Relaxed structures from a DFT study of these cases:
- a Si dangling bond (backed by two O and one Ge) with added H near the interface of SiO2 on Ge(001)
- a Si dangling bond (backed by two O and one Ge) near the interface of SiO2 on Ge(001)

They can include metastable forms and reference structures, such as a clean host or a free molecule. Learned potentials proposed many of the starting structures, and made any amorphous part.

A periodic cell (Ge96H5O71Si30, charge -1), relaxed in r2SCAN:
202
Lattice="11.3532 0 0 0 11.3532 0 -0.0758 -0.4005 28.642" pbc="T T T"
O 11.343 5.703 0.36
O 5.654 11.221 0.366
Ge 9.823 10.118 0.649
Ge 6.952 6.87 0.798
Ge 10.279 4.384 0.886
Ge 3.647 3.695 1.037
Ge 4.517 10.053 1.048
Ge 6.7 1.122 1.059
Ge 2.007 1.853 1.094
Ge 1.14 6.796 1.153
Ge 8.437 5.471 2.163
Ge 11.175 8.586 2.16
Ge 0.064 2.746 2.295
Ge 5.668 8.343 2.31
Ge 8.447 11.285 2.285
Ge 5.459 2.737 2.363
Ge 2.715 5.466 2.428
Ge 2.863 11.304 2.367
Ge 9.823 7.03 3.59
Ge 1.338 9.855 3.645
Ge 9.912 1.339 3.663
Ge 7.021 4.12 3.658
Ge 4.202 6.939 3.701
Ge 7.103 9.783 3.725
Ge 4.228 1.278 3.886
Ge 1.328 4.121 3.888
Ge 8.458 2.727 5.077
Ge 5.642 5.549 5.124
Ge 11.223 5.625 5.118
Ge 2.756 8.399 5.056
Ge 8.486 8.373 5.145
Ge 11.314 11.265 5.112
Ge 5.674 11.183 5.184
Ge 2.778 2.699 5.251
Ge 7.095 1.294 6.545
Ge 9.823 4.173 6.524
Ge 1.346 7.014 6.524
Ge 4.174 9.773 6.528
Ge 9.908 9.819 6.542
Ge 1.343 1.291 6.612
Ge 4.229 4.146 6.587
Ge 7.041 6.973 6.555
Ge 11.266 2.772 7.941
Ge 2.785 5.606 7.944
Ge 5.606 8.379 7.948
Ge 5.678 2.716 7.97
Ge 8.441 5.565 7.987
Ge 11.312 8.417 7.991
Ge 2.789 11.204 7.97
Ge 8.49 11.232 7.971
Ge 4.283 1.242 9.343
Ge 1.323 4.224 9.341
Ge 9.892 1.325 9.371
Ge 7.041 4.157 9.423
Ge 4.219 6.973 9.397
Ge 9.863 6.993 9.406
Ge 1.36 9.834 9.426
Ge 7.035 9.797 9.361
H 1.526 1.467 9.524
Ge 2.476 2.402 10.499
Ge 5.652 -0.151 10.806
Ge 11.264 -0.087 10.826
Ge 8.466 2.7 10.794
Ge 5.552 5.496 10.845
Ge 11.297 5.591 10.818
Ge 2.8 8.402 10.792
Ge 8.408 8.389 10.809
Ge 4.06 3.949 12.076
Ge 7.054 1.276 12.217
Ge 9.905 4.09 12.213
Ge 1.399 7.002 12.213
Ge 6.978 6.956 12.22
Ge 4.195 9.814 12.246
Ge 9.801 9.875 12.191
Ge 1.315 1.258 12.336
Ge 2.832 5.503 13.546
Ge 11.298 8.506 13.507
Ge 5.621 2.696 13.565
Ge 8.444 5.512 13.559
Ge 2.763 -0.159 13.714
Ge 8.403 -0.112 13.715
Ge 11.284 2.701 13.746
Ge 5.568 8.375 13.695
Ge 9.926 6.991 14.805
Ge 4.217 1.296 15.041
Ge 7.073 4.059 14.995
Ge 1.354 4.238 15.056
Ge 4.123 6.942 15.091
Ge 1.346 9.759 15.129
Ge 6.969 9.787 15.144
Ge 9.834 1.28 15.184
Ge 0.38 6.186 16.201
Ge 3.054 3.022 16.293
Ge 5.486 5.31 16.326
Ge 8.701 8.465 16.263
Ge 8.784 3.075 16.448
Ge 2.233 7.849 16.365
Ge 5.541 -0.104 16.535
Ge 11.012 10.919 16.514
H 9.872 4.135 16.615
O 4.221 4.213 16.921
O 9.95 9.551 16.856
O 6.662 0.963 17.403
O 2.443 2.338 17.831
O 6.461 5.693 17.782
O 10.855 6.06 17.763
O 8.272 7.663 17.774
H 2.515 8.18 17.83
O 4.592 10.453 17.841
O 5.703 8.108 18.132
O 11.281 -0.001 18.23
O 8.37 2.732 18.155
Si 6.935 7.091 18.45
Si 7.05 1.936 18.634
O 1.282 4.527 18.732
Si 5.163 9.399 18.934
O 5.863 2.961 18.991
Si 2.21 3.271 19.12
Si 0.148 5.588 19.16
O 8.938 10.58 19.355
Si 10.543 10.735 19.535
O 3.556 3.903 19.725
O 6.389 10.013 19.766
O 0.818 6.866 19.901
O 11.065 9.248 19.895
O 7.289 1.113 20.002
O 4.045 8.894 19.974
O 10.4 4.89 20.101
O 7.259 7.024 20.06
Si 5.081 3.729 20.15
Si 7.628 10.909 20.23
O 1.553 2.418 20.33
O 5.603 5.208 20.452
O 10.838 0.358 20.794
Si 0.496 8.184 20.78
Si 6.88 5.876 21.146
O 9.549 2.624 21.222
Si 9.576 4.239 21.317
O 8.072 4.797 21.272
O 1.858 8.877 21.327
Si 3.399 8.396 21.358
O 3.374 6.77 21.476
O 5.166 2.979 21.588
O 1.665 4.551 21.842
O 7.867 10.639 21.8
Si 10.44 1.448 21.907
Si 1.608 2.904 21.877
O 11.055 7.678 22.109
Si 2.668 5.689 22.467
O 0.366 2.169 22.583
O 6.475 6.375 22.647
O 4.192 9.072 22.601
O 2.897 2.421 22.708
O 10.309 4.614 22.718
Si 4.26 3.266 22.9
O 9.663 0.687 23.109
O 3.868 4.827 23.148
Si 8.178 0.07 23.179
O 7.166 1.311 23.4
O 1.771 6.58 23.483
O 4.862 0.135 23.567
Si 0.365 7.402 23.568
Si 4.348 9.999 23.919
O 8.328 5.354 24.137
Si 5.79 1.273 24.239
O 5.071 2.713 24.162
Si 9.913 5.148 24.184
Si 7.055 6.32 24.17
O 0.619 8.839 24.247
O 7.959 10.377 24.388
O 10.688 6.539 24.456
O 7.531 7.809 24.544
O 2.902 10.178 24.6
O 5.483 9.38 24.908
Si 7.085 9.24 25.134
Si 1.628 9.498 25.309
O 10.224 4.126 25.401
O 6.127 5.727 25.382
O 6.092 1.005 25.813
O 8.302 2.437 26.063
O 0.8 10.58 26.193
O 2.207 8.32 26.255
Si 9.207 3.682 26.586
H 9.665 7.973 26.62
O 7.489 9.275 26.709
Si 6.882 2.055 26.766
O 6.016 3.442 26.843
Si 6.538 4.982 26.788
O 8.17 4.912 26.921
Si 8.658 8.515 27.559
Si 2.447 8.361 27.848
Si 0.805 10.863 27.795
O 9.953 3.24 27.939
O 1.669 0.848 28.063
O 5.941 5.76 28.085
O 7.222 1.471 28.216
H 3.922 3.648 28.243
O 3.95 8.825 28.193
O 2.085 6.92 28.44
O 10.733 -0.321 28.534
O 8.087 7.376 28.53
O 1.457 9.514 28.471

A periodic cell (Ge96H5O71Si30, charge -1), relaxed in r2SCAN:
202
Lattice="11.3532 0 0 0 11.3532 0 -0.0758 -0.4005 28.642" pbc="T T T"
O 11.347 5.684 0.347
O 5.615 11.245 0.341
Ge 9.823 10.103 0.657
Ge 6.953 6.863 0.799
Ge 10.28 4.371 0.88
Ge 6.689 1.114 1.046
Ge 4.511 10.052 1.035
Ge 2.005 1.838 1.108
Ge 3.649 3.682 1.052
Ge 1.138 6.779 1.145
Ge 8.443 5.46 2.16
Ge 11.176 8.564 2.16
Ge 0.059 2.736 2.298
Ge 5.668 8.35 2.298
Ge 8.425 11.27 2.275
Ge 5.469 2.728 2.37
Ge 2.712 5.459 2.432
Ge 2.861 11.284 2.377
Ge 9.887 1.328 3.643
Ge 9.825 7.014 3.595
Ge 1.328 9.835 3.65
Ge 7.03 4.118 3.665
Ge 4.198 6.954 3.686
Ge 7.096 9.774 3.735
Ge 4.227 1.268 3.886
Ge 1.33 4.107 3.889
Ge 8.466 2.718 5.094
Ge 5.638 5.564 5.095
Ge 11.232 5.612 5.125
Ge 2.752 8.387 5.076
Ge 8.484 8.357 5.148
Ge 11.276 11.248 5.081
Ge 5.671 11.182 5.195
Ge 2.781 2.686 5.255
Ge 9.845 4.163 6.544
Ge 4.193 9.75 6.544
Ge 9.903 9.802 6.541
Ge 1.314 1.251 6.565
Ge 7.113 1.27 6.564
Ge 4.252 4.155 6.554
Ge 1.351 6.986 6.553
Ge 7.039 6.958 6.552
Ge 5.71 2.745 7.935
Ge 11.288 2.732 7.946
Ge 2.726 11.143 7.928
Ge 2.79 5.549 7.959
Ge 8.448 5.559 7.989
Ge 5.632 8.37 7.968
Ge 11.301 8.397 7.993
Ge 8.485 11.188 7.987
H 2.902 2.61 8.162
Ge 3.871 1.609 9.072
Ge 9.881 1.317 9.362
Ge 1.366 4.13 9.389
Ge 7.071 4.13 9.425
Ge 4.199 6.971 9.384
Ge 9.854 6.988 9.418
Ge 1.361 9.797 9.435
Ge 6.984 9.835 9.412
Ge 5.474 -0.012 10.649
Ge 11.293 -0.069 10.801
Ge 8.465 2.674 10.823
Ge 5.608 5.54 10.807
Ge 11.294 5.558 10.793
Ge 2.822 8.403 10.821
Ge 8.412 8.419 10.804
Ge 2.732 2.734 10.897
Ge 7.011 1.197 12.155
Ge 9.907 4.084 12.215
Ge 1.389 6.988 12.189
Ge 7.006 6.979 12.237
Ge 4.26 9.841 12.214
Ge 9.827 9.888 12.185
Ge 1.351 1.279 12.309
Ge 4.231 4.103 12.252
Ge 11.306 8.498 13.497
Ge 5.682 2.63 13.604
Ge 2.812 5.549 13.608
Ge 8.456 5.51 13.562
Ge 2.777 -0.185 13.676
Ge 8.409 -0.103 13.697
Ge 11.286 2.691 13.736
Ge 5.572 8.384 13.699
Ge 9.926 6.999 14.806
Ge 4.192 1.276 15.039
Ge 7.089 4.064 15.002
Ge 1.347 4.221 15.072
Ge 4.147 6.965 15.128
Ge 1.352 9.76 15.111
Ge 6.988 9.792 15.137
Ge 9.842 1.272 15.182
Ge 0.378 6.189 16.202
Ge 3.056 3.011 16.302
Ge 5.494 5.301 16.338
Ge 8.707 8.473 16.271
Ge 8.795 3.067 16.448
Ge 2.234 7.859 16.368
Ge 5.543 -0.113 16.526
Ge 11.027 10.916 16.513
H 9.878 4.131 16.619
O 4.232 4.195 16.921
O 9.972 9.543 16.861
O 6.644 0.98 17.387
O 2.446 2.332 17.841
O 6.483 5.679 17.786
O 10.854 6.064 17.763
O 8.271 7.672 17.781
H 2.501 8.196 17.834
O 4.602 10.436 17.833
O 5.693 8.079 18.144
O -0.048 -0.007 18.23
O 8.366 2.727 18.15
Si 6.942 7.081 18.457
Si 7.039 1.939 18.627
O 1.26 4.51 18.735
Si 5.17 9.386 18.932
O 5.859 2.969 18.991
Si 2.208 3.27 19.127
Si 0.14 5.587 19.162
O 8.951 10.604 19.342
Si 10.557 10.737 19.532
O 3.551 3.925 19.713
O 6.415 9.993 19.742
O 0.819 6.862 19.899
O 11.058 9.243 19.895
O 7.271 1.107 19.99
O 4.054 8.906 19.984
Si 5.073 3.738 20.148
O 10.384 4.902 20.102
O 7.274 7.013 20.066
Si 7.635 10.908 20.216
O 1.571 2.414 20.344
O 5.6 5.213 20.456
O 10.856 0.355 20.794
Si 0.496 8.181 20.778
O 9.557 2.618 21.211
Si 6.881 5.87 21.153
Si 9.571 4.234 21.317
O 8.061 4.779 21.282
O 1.857 8.878 21.319
Si 3.399 8.399 21.361
O 3.374 6.773 21.475
O 5.147 2.979 21.581
O 1.667 4.552 21.847
O 7.873 10.635 21.786
Si 10.446 1.445 21.904
Si 1.61 2.905 21.89
O 11.058 7.674 22.108
Si 2.67 5.693 22.469
O 0.365 2.17 22.588
O 4.183 9.07 22.61
O 2.893 2.426 22.732
O 10.305 4.607 22.719
O 6.477 6.373 22.652
Si 4.26 3.271 22.904
O 9.663 0.683 23.101
Si 8.178 0.064 23.168
O 3.871 4.832 23.15
O 7.163 1.302 23.387
O 1.775 6.585 23.485
O 4.853 0.138 23.566
Si 0.367 7.402 23.568
Si 4.343 10.002 23.926
O 8.329 5.354 24.142
Si 5.791 1.27 24.233
O 5.085 2.717 24.157
Si 9.914 5.145 24.185
Si 7.054 6.316 24.177
O 0.616 8.842 24.244
O 7.959 10.37 24.376
O 10.691 6.535 24.455
O 7.526 7.806 24.552
O 2.899 10.18 24.613
O 5.483 9.386 24.911
Si 7.084 9.242 25.134
Si 1.621 9.496 25.313
O 10.225 4.123 25.401
O 6.126 5.721 25.387
O 6.094 0.999 25.805
O 8.3 2.432 26.053
O 0.793 10.573 26.201
O 2.194 8.31 26.253
Si 9.206 3.675 26.584
H 9.666 7.976 26.617
O 7.494 9.284 26.708
Si 6.883 2.048 26.761
O 6.014 3.434 26.842
Si 6.538 4.973 26.792
O 8.169 4.902 26.924
Si 8.657 8.514 27.558
Si 2.44 8.348 27.846
Si 0.802 10.852 27.805
O 9.95 3.224 27.934
O 1.671 0.833 28.075
O 5.94 5.746 28.091
O 7.226 1.463 28.208
O 3.943 8.817 28.185
H 3.921 3.629 28.255
O 2.086 6.905 28.436
O 10.732 -0.331 28.547
O 8.078 7.37 28.518
O 1.45 9.497 28.475

A periodic cell (Ge96H5O71Si30, charge -1), relaxed in r2SCAN:
202
Lattice="11.3532 0 0 0 11.3532 0 -0.0758 -0.4005 28.642" pbc="T T T"
O 11.345 5.689 0.355
O 5.648 11.219 0.355
Ge 9.82 10.106 0.659
Ge 6.941 6.852 0.798
Ge 10.28 4.37 0.88
Ge 3.654 3.682 1.044
Ge 4.519 10.042 1.038
Ge 6.703 1.11 1.056
Ge 2.011 1.841 1.1
Ge 1.14 6.783 1.149
Ge 8.438 5.452 2.158
Ge 11.175 8.57 2.163
Ge 0.053 2.724 2.286
Ge 5.668 8.338 2.304
Ge 8.443 11.27 2.293
Ge 5.468 2.724 2.368
Ge 2.714 5.456 2.428
Ge 2.87 11.287 2.368
Ge 9.821 7.011 3.588
Ge 1.341 9.838 3.646
Ge 9.9 1.335 3.671
Ge 7.054 4.085 3.666
Ge 4.198 6.944 3.693
Ge 7.09 9.775 3.732
Ge 4.251 1.243 3.884
Ge 1.317 4.104 3.87
Ge 8.418 2.649 5.133
Ge 5.658 5.545 5.08
Ge 11.228 5.614 5.114
Ge 2.749 8.388 5.078
Ge 8.48 8.357 5.135
Ge 11.302 11.245 5.102
Ge 2.774 2.672 5.209
Ge 5.736 11.219 5.221
Ge 9.829 4.148 6.501
Ge 4.173 4.194 6.489
Ge 1.317 7.01 6.548
Ge 7.032 6.96 6.546
Ge 4.195 9.789 6.506
Ge 9.881 9.818 6.535
Ge 1.336 1.279 6.59
Ge 6.933 1.427 6.71
Ge 8.439 -0.1 7.902
Ge 11.266 2.747 7.94
Ge 2.759 5.574 7.939
Ge 5.597 8.374 7.942
Ge 8.461 5.555 7.962
Ge 11.278 8.421 7.977
Ge 2.765 11.181 7.952
Ge 5.278 3.057 8.319
H 4.298 4.014 9.249
Ge 9.881 1.284 9.334
Ge 7.047 9.794 9.334
Ge 4.148 1.201 9.427
Ge 1.368 4.121 9.375
Ge 4.208 6.955 9.375
Ge 9.87 6.972 9.399
Ge 1.353 9.811 9.412
Ge 7.114 4.178 9.453
Ge 11.288 -0.074 10.792
Ge 2.754 2.666 10.822
Ge 8.497 2.674 10.787
Ge 11.305 5.538 10.798
Ge 5.632 5.567 10.827
Ge 2.805 8.389 10.78
Ge 8.424 8.398 10.799
Ge 5.627 11.166 10.79
Ge 7.043 1.26 12.18
Ge 4.213 4.096 12.197
Ge 9.9 4.082 12.217
Ge 1.387 6.988 12.182
Ge 9.824 9.885 12.172
Ge 1.33 1.3 12.286
Ge 6.998 7.006 12.259
Ge 4.192 9.794 12.25
Ge 11.3 8.498 13.492
Ge 5.65 2.655 13.6
Ge 2.805 5.532 13.585
Ge 8.449 5.519 13.557
Ge 2.743 -0.16 13.675
Ge 8.404 -0.111 13.693
Ge 11.277 2.691 13.735
Ge 5.573 8.395 13.724
Ge 9.928 6.994 14.802
Ge 4.186 1.276 15.035
Ge 7.085 4.07 14.998
Ge 1.34 4.222 15.066
Ge 4.135 6.953 15.11
Ge 1.345 9.758 15.11
Ge 9.833 1.271 15.174
Ge 6.979 9.805 15.154
Ge 0.376 6.187 16.202
Ge 3.05 3.014 16.295
Ge 5.489 5.305 16.333
Ge 8.703 8.466 16.264
Ge 8.79 3.067 16.441
Ge 2.232 7.855 16.36
Ge 5.534 -0.101 16.534
Ge 11.015 10.911 16.506
H 9.878 4.126 16.606
O 4.23 4.195 16.911
O 9.966 9.535 16.858
O 6.63 1.001 17.387
O 2.445 2.336 17.835
O 6.462 5.687 17.788
O 10.852 6.062 17.761
O 8.267 7.66 17.771
H 2.515 8.186 17.824
O 4.59 10.449 17.839
O 8.371 2.729 18.146
O 5.696 8.099 18.129
O 11.295 -0.006 18.219
Si 6.933 7.089 18.453
Si 7.042 1.95 18.63
O 1.265 4.516 18.733
Si 5.165 9.394 18.931
O 5.873 2.989 18.999
Si 2.212 3.275 19.123
Si 0.142 5.59 19.16
O 8.945 10.599 19.335
Si 10.55 10.741 19.527
O 3.557 3.93 19.703
O 6.406 10.005 19.743
O 0.817 6.87 19.894
O 11.06 9.252 19.896
O 7.276 1.112 19.987
O 4.054 8.897 19.979
O 10.388 4.901 20.1
O 7.26 7.027 20.061
Si 5.074 3.747 20.153
Si 7.633 10.911 20.214
O 1.578 2.415 20.339
O 5.595 5.223 20.467
O 10.845 0.371 20.779
Si 0.497 8.186 20.777
O 9.545 2.628 21.216
Si 6.879 5.885 21.155
Si 9.57 4.243 21.318
O 8.065 4.8 21.276
O 1.859 8.882 21.317
Si 3.399 8.4 21.361
O 3.372 6.774 21.477
O 5.142 2.981 21.581
O 1.669 4.553 21.84
O 7.874 10.637 21.783
Si 10.438 1.453 21.899
Si 1.611 2.907 21.886
O 11.059 7.677 22.105
Si 2.669 5.693 22.471
O 0.361 2.175 22.577
O 4.187 9.074 22.605
O 2.889 2.427 22.734
O 10.308 4.616 22.716
O 6.478 6.389 22.653
Si 4.257 3.27 22.908
O 9.664 0.683 23.095
Si 8.179 0.064 23.166
O 3.869 4.832 23.153
O 7.165 1.303 23.384
O 1.77 6.581 23.485
O 4.856 0.137 23.564
Si 0.365 7.404 23.568
Si 4.347 10.002 23.925
O 8.327 5.354 24.134
Si 5.794 1.27 24.234
O 5.084 2.715 24.158
Si 9.912 5.15 24.184
Si 7.054 6.319 24.179
O 0.62 8.843 24.241
O 7.962 10.368 24.371
O 10.686 6.541 24.454
O 7.53 7.805 24.564
O 2.902 10.178 24.608
O 5.486 9.385 24.908
Si 7.088 9.244 25.138
Si 1.625 9.496 25.312
O 10.223 4.124 25.396
O 6.123 5.714 25.381
O 6.1 0.994 25.804
O 8.305 2.427 26.054
O 0.794 10.574 26.197
O 2.197 8.31 26.251
Si 9.207 3.674 26.581
H 9.658 7.964 26.627
O 7.499 9.294 26.709
Si 6.888 2.042 26.762
O 6.017 3.426 26.837
Si 6.535 4.967 26.787
O 8.168 4.901 26.916
Si 8.652 8.512 27.565
Si 2.444 8.35 27.845
Si 0.802 10.852 27.802
O 9.955 3.23 27.93
O 1.671 0.834 28.068
O 5.934 5.738 28.083
O 7.228 1.456 28.21
O 3.947 8.817 28.181
H 3.928 3.639 28.25
O 2.086 6.908 28.437
O 10.73 -0.334 28.54
O 8.057 7.371 28.518
O 1.454 9.5 28.472

A periodic cell (Ge96H5O71Si30, charge -1), relaxed in r2SCAN:
202
Lattice="11.3532 0 0 0 11.3532 0 -0.0758 -0.4005 28.642" pbc="T T T"
O 0.014 5.667 0.336
O 5.641 11.222 0.351
Ge 9.818 10.11 0.654
Ge 6.947 6.866 0.799
Ge 10.282 4.37 0.872
Ge 6.694 1.115 1.046
Ge 3.644 3.692 1.05
Ge 4.513 10.049 1.039
Ge 2.002 1.846 1.106
Ge 1.14 6.779 1.135
Ge 8.45 5.465 2.148
Ge 11.171 8.56 2.145
Ge 0.053 2.737 2.3
Ge 5.66 8.342 2.309
Ge 8.433 11.278 2.283
Ge 5.464 2.729 2.36
Ge 2.711 5.469 2.435
Ge 2.862 11.291 2.369
Ge 7.042 4.111 3.641
Ge 9.826 7.016 3.593
Ge 1.336 9.823 3.625
Ge 9.9 1.323 3.664
Ge 4.203 6.941 3.709
Ge 7.096 9.776 3.728
Ge 4.225 1.273 3.882
Ge 1.325 4.112 3.885
Ge 8.455 2.717 5.093
Ge 5.663 5.537 5.094
Ge 11.23 5.615 5.125
Ge 2.752 8.399 5.075
Ge 8.481 8.362 5.144
Ge 11.304 11.224 5.079
Ge 5.67 11.184 5.188
Ge 2.776 2.694 5.252
Ge 9.807 4.188 6.535
Ge 1.327 7.023 6.544
Ge 7.033 6.965 6.547
Ge 4.17 9.789 6.548
Ge 9.898 9.809 6.537
Ge 1.311 1.259 6.564
Ge 7.073 1.294 6.57
Ge 4.244 4.161 6.553
Ge 11.213 2.708 7.896
Ge 2.815 5.625 7.911
Ge 5.606 8.377 7.948
Ge 5.627 2.716 7.981
Ge 8.438 5.585 8.001
Ge 11.274 8.406 8.004
Ge 2.755 11.221 7.973
Ge 8.477 11.214 7.968
H 2.678 2.815 8.175
Ge 1.687 3.805 9.083
Ge 4.195 1.277 9.387
Ge 9.864 1.317 9.372
Ge 7.05 4.128 9.406
Ge 4.199 6.99 9.393
Ge 1.36 9.815 9.416
Ge 7.038 9.782 9.367
Ge 9.904 6.936 9.455
Ge 0.091 5.415 10.649
Ge 11.291 -0.068 10.797
Ge 8.476 2.711 10.818
Ge 5.606 5.542 10.803
Ge 2.784 8.392 10.816
Ge 8.44 8.392 10.802
Ge 5.625 11.189 10.777
Ge 2.826 2.64 10.902
Ge 1.33 6.954 12.149
Ge 7.044 1.259 12.187
Ge 9.942 4.142 12.174
Ge 7.003 6.982 12.233
Ge 4.197 9.806 12.244
Ge 9.824 9.892 12.183
Ge 1.342 1.286 12.307
Ge 4.223 4.114 12.252
Ge 8.458 5.511 13.549
Ge 11.307 8.499 13.487
Ge 5.667 2.658 13.621
Ge 2.785 5.563 13.584
Ge 2.751 -0.17 13.693
Ge 8.406 -0.104 13.701
Ge 11.268 2.713 13.711
Ge 5.57 8.383 13.701
Ge 9.919 7.006 14.796
Ge 4.184 1.286 15.041
Ge 7.094 4.082 15.009
Ge 1.335 4.227 15.058
Ge 4.129 6.961 15.112
Ge 1.336 9.756 15.117
Ge 6.975 9.798 15.141
Ge 9.844 1.283 15.169
Ge 0.367 6.191 16.195
Ge 3.04 3.024 16.296
Ge 5.482 5.31 16.334
Ge 8.699 8.472 16.266
Ge 8.797 3.074 16.444
Ge 2.224 7.856 16.364
Ge 5.532 -0.101 16.527
Ge 11.014 10.922 16.51
H 9.884 4.133 16.62
O 4.218 4.206 16.916
O 9.95 9.556 16.86
O 6.632 0.993 17.386
O 2.431 2.344 17.834
O 6.455 5.695 17.791
O 10.845 6.073 17.758
O 8.259 7.673 17.776
H 2.503 8.186 17.829
O 4.584 10.454 17.833
O 8.367 2.728 18.146
O 5.686 8.104 18.132
O 11.283 0.005 18.226
Si 6.925 7.097 18.454
Si 7.036 1.951 18.625
O 1.259 4.528 18.733
Si 5.153 9.402 18.929
O 5.863 2.988 18.991
Si 2.2 3.282 19.121
Si 0.132 5.598 19.157
O 8.932 10.604 19.34
Si 10.537 10.747 19.529
O 3.547 3.927 19.708
O 6.39 10.013 19.748
O 0.805 6.876 19.897
O 11.046 9.257 19.897
O 7.265 1.119 19.988
O 4.037 8.909 19.974
Si 5.067 3.746 20.147
O 10.379 4.907 20.097
O 7.249 7.033 20.064
Si 7.619 10.918 20.216
O 1.559 2.425 20.337
O 5.587 5.223 20.464
O 10.833 0.372 20.787
Si 0.483 8.194 20.778
O 9.537 2.634 21.215
Si 6.868 5.887 21.153
Si 9.561 4.25 21.315
O 8.055 4.804 21.276
O 1.845 8.889 21.32
Si 3.386 8.409 21.356
O 3.362 6.782 21.472
O 5.138 2.984 21.578
O 1.657 4.562 21.841
O 7.86 10.647 21.785
Si 10.429 1.459 21.901
Si 1.598 2.915 21.883
O 11.046 7.686 22.108
Si 2.659 5.701 22.465
O 0.352 2.182 22.58
O 4.176 9.082 22.601
O 2.88 2.435 22.726
O 10.297 4.624 22.715
O 6.466 6.387 22.654
Si 4.248 3.278 22.9
O 9.652 0.694 23.099
O 3.861 4.84 23.145
Si 8.167 0.075 23.166
O 7.154 1.315 23.385
O 1.764 6.592 23.482
O 4.846 0.148 23.558
Si 0.357 7.411 23.568
Si 4.335 10.012 23.918
O 8.32 5.365 24.14
Si 5.781 1.28 24.229
O 5.071 2.725 24.155
Si 9.905 5.156 24.183
Si 7.045 6.326 24.179
O 0.61 8.85 24.246
O 7.948 10.38 24.373
O 10.682 6.546 24.456
O 7.515 7.815 24.557
O 2.89 10.193 24.601
O 5.471 9.395 24.905
Si 7.073 9.253 25.133
Si 1.618 9.506 25.309
O 10.217 4.129 25.396
O 6.119 5.724 25.388
O 6.085 1.005 25.801
O 8.294 2.436 26.048
O 2.201 8.323 26.247
O 0.79 10.581 26.201
Si 9.201 3.677 26.579
H 9.648 7.982 26.614
O 7.482 9.3 26.707
Si 6.878 2.05 26.757
O 6.01 3.436 26.842
Si 6.533 4.976 26.792
O 8.165 4.905 26.923
Si 8.643 8.526 27.555
Si 2.444 8.355 27.841
Si 0.803 10.859 27.805
O 9.947 3.223 27.927
O 1.669 0.843 28.073
O 5.935 5.746 28.092
O 7.223 1.458 28.202
O 3.948 8.816 28.185
H 3.909 3.645 28.253
O 2.084 6.91 28.425
O 10.734 -0.327 28.549
O 8.061 7.385 28.517
O 1.457 9.505 28.471
